Relaxed structures from a DFT study of perovskite SrTiO3 with 1 Zn for Ti and 1 O vacancy in 4 formula units; lowest arrangement found, stress-free

They can include metastable forms, forms that only their symmetry keeps from distorting, and reference structures, such as a clean host or a free molecule. Many lattices were held, and may come from another functional. Learned potentials proposed many of the starting structures, and made any amorphous part.

A crystal, started in the perovskite structure (Sr4Ti3ZnO11), loosely relaxed in PBEsol with the lattice free:
{"group": "Pm", "cell": {"a": 5.536, "b": 7.79, "c": 5.565, "beta": 90.48}, "sites": [["O", "1a", 0.309, 0, 0.6331], ["O", "1a", 0.7908, 0, 0.762], ["O", "1a", 0.8304, 0, 0.2302], ["O", "1b", 0.2428, 0.5, 0.2652], ["O", "1b", 0.2437, 0.5, 0.7622], ["O", "1b", 0.7397, 0.5, 0.7615], ["O", "1b", 0.7439, 0.5, 0.255], ["O", "2c", 0.0037, 0.2545, 0.5029], ["O", "2c", 0.4635, 0.245, 0.0311], ["Sr", "2c", 0.4974, 0.2635, 0.5129], ["Sr", "2c", 0.979, 0.2613, 0.0142], ["Ti", "1a", 0.9936, 0, 0.5199], ["Ti", "1b", 0.4773, 0.5, 0.0203], ["Ti", "1b", 0.9923, 0.5, 0.5141], ["Zn", "1a", 0.5179, 0, 0.9814]]}

A crystal, started in the perovskite structure (Sr4Ti3ZnO11), relaxed in PBEsol with the lattice free:
{"group": "Cm", "cell": {"a": 7.884, "b": 7.834, "c": 7.785, "beta": 90.71}, "sites": [["O", "2a", 0.0214, 0.5, 0.9917], ["O", "2a", 0.2394, 0.5, 0.73], ["O", "2a", 0.2402, 0, 0.7615], ["O", "2a", 0.2658, 0, 0.2153], ["O", "2a", 0.4552, 0.5, 0.0025], ["O", "2a", 0.4768, 0, 0.5008], ["O", "2a", 0.4836, 0.5, 0.4934], ["O", "4b", 0.0727, 0.2807, 0.251], ["O", "4b", 0.4933, 0.2517, 0.749], ["Sr", "4b", 0.2364, 0.2423, 0.5152], ["Sr", "4b", 0.2388, 0.2474, 0.9887], ["Ti", "2a", 0.479, 0.5, 0.7497], ["Ti", "2a", 0.4875, 0, 0.2489], ["Ti", "2a", 0.4894, 0, 0.7518], ["Zn", "2a", 0.0208, 0, 0.2465]]}

A crystal, started in the perovskite structure (Sr4Ti3ZnO11), relaxed in r2SCAN+rVV10 with the lattice free:
{"group": "Cm", "cell": {"a": 7.873, "b": 7.838, "c": 7.802, "beta": 90.26}, "sites": [["O", "2a", 0.0098, 0.5, 0.9929], ["O", "2a", 0.2392, 0, 0.753], ["O", "2a", 0.2395, 0.5, 0.7404], ["O", "2a", 0.2644, 0, 0.2349], ["O", "2a", 0.462, 0.5, 0.002], ["O", "2a", 0.4729, 0.5, 0.4932], ["O", "2a", 0.4918, 0, 0.5014], ["O", "4b", 0.0664, 0.2779, 0.2489], ["O", "4b", 0.493, 0.2515, 0.7482], ["Sr", "4b", 0.2404, 0.2435, 0.5103], ["Sr", "4b", 0.2408, 0.2451, 0.9877], ["Ti", "2a", 0.4824, 0.5, 0.7484], ["Ti", "2a", 0.4872, 0, 0.2476], ["Ti", "2a", 0.494, 0, 0.7489], ["Zn", "2a", 0.0172, 0, 0.247]]}

A crystal, started in the perovskite structure (Sr4Ti3ZnO11), relaxed in LDA with the lattice free:
{"group": "Cm", "cell": {"a": 7.787, "b": 7.762, "c": 7.7, "beta": 90.63}, "sites": [["O", "2a", 0.0238, 0.5, 0.9935], ["O", "2a", 0.2393, 0.5, 0.7296], ["O", "2a", 0.2401, 0, 0.7618], ["O", "2a", 0.2642, 0, 0.2156], ["O", "2a", 0.4542, 0.5, 0.0026], ["O", "2a", 0.4779, 0, 0.5004], ["O", "2a", 0.4831, 0.5, 0.4939], ["O", "4b", 0.0672, 0.277, 0.2514], ["O", "4b", 0.4938, 0.2513, 0.7495], ["Sr", "4b", 0.2386, 0.2423, 0.5138], ["Sr", "4b", 0.2398, 0.2472, 0.9892], ["Ti", "2a", 0.4818, 0.5, 0.75], ["Ti", "2a", 0.4871, 0, 0.2473], ["Ti", "2a", 0.4924, 0, 0.7507], ["Zn", "2a", 0.0188, 0, 0.2466]]}
